Relaxed crystal structures

Ti4Zn2N (Fd-3m), relaxed in r2SCAN:
{"group": "Fd-3m", "origin": 2, "cell": {"a": 11.553}, "sites": [["Ti", "16c", 0, 0, 0], ["Ti", "48f", 0.4445, 0.125, 0.125], ["Zn", "32e", 0.2127, 0.2127, 0.2127], ["N", "16d", 0.5, 0.5, 0.5]]}

V4Ga2N (I41/amd), relaxed in r2SCAN:
{"group": "I4_1/amd", "origin": 2, "cell": {"a": 3.973, "c": 22.516}, "sites": [["V", "8e", 0, 0.25, 0.1207], ["V", "8e", 0, 0.25, 0.7869], ["Ga", "8e", 0, 0.25, 0.2931], ["N", "4a", 0, 0.75, 0.125]]}

Sc4Si2N (I4/mmm), relaxed in r2SCAN:
{"group": "I4/mmm", "cell": {"a": 4.218, "c": 14.206}, "sites": [["Sc", "4c", 0, 0.5, 0], ["Sc", "4e", 0, 0, 0.1651], ["Si", "4e", 0, 0, 0.3604], ["N", "2a", 0, 0, 0]]}

Ta4Ni2N (Fd-3m), relaxed in r2SCAN:
{"group": "Fd-3m", "origin": 2, "cell": {"a": 11.537}, "sites": [["Ta", "16c", 0, 0, 0], ["Ta", "48f", 0.441, 0.125, 0.125], ["Ni", "32e", 0.205, 0.205, 0.205], ["N", "16d", 0.5, 0.5, 0.5]]}

Mo4Ni2N (Fd-3m), relaxed in r2SCAN:
{"group": "Fd-3m", "origin": 2, "cell": {"a": 11.191}, "sites": [["Mo", "16c", 0, 0, 0], ["Mo", "48f", 0.4322, 0.125, 0.125], ["Ni", "32e", 0.2082, 0.2082, 0.2082], ["N", "16d", 0.5, 0.5, 0.5]]}

V4Ni2N (Fd-3m), relaxed in r2SCAN:
{"group": "Fd-3m", "origin": 2, "cell": {"a": 10.782}, "sites": [["V", "16c", 0, 0, 0], ["V", "48f", 0.4435, 0.125, 0.125], ["Ni", "32e", 0.2067, 0.2067, 0.2067], ["N", "16d", 0.5, 0.5, 0.5]]}

Zr4Co2N (Fd-3m), relaxed in r2SCAN:
{"group": "Fd-3m", "origin": 2, "cell": {"a": 12.167}, "sites": [["Zr", "16c", 0, 0, 0], ["Zr", "48f", 0.4396, 0.125, 0.125], ["Co", "32e", 0.2096, 0.2096, 0.2096], ["N", "16d", 0.5, 0.5, 0.5]]}

Zr4Ni2N (Fd-3m), relaxed in r2SCAN:
{"group": "Fd-3m", "origin": 2, "cell": {"a": 12.185}, "sites": [["Zr", "16c", 0, 0, 0], ["Zr", "48f", 0.4415, 0.125, 0.125], ["Ni", "32e", 0.2163, 0.2163, 0.2163], ["N", "16d", 0.5, 0.5, 0.5]]}

Ca4In2N (I41/amd), relaxed in r2SCAN:
{"group": "I4_1/amd", "origin": 2, "cell": {"a": 4.9, "c": 28.987}, "sites": [["Ca", "8e", 0, 0.25, 0.1242], ["Ca", "8e", 0, 0.25, 0.7939], ["In", "8e", 0, 0.25, 0.2847], ["N", "4a", 0, 0.75, 0.125]]}
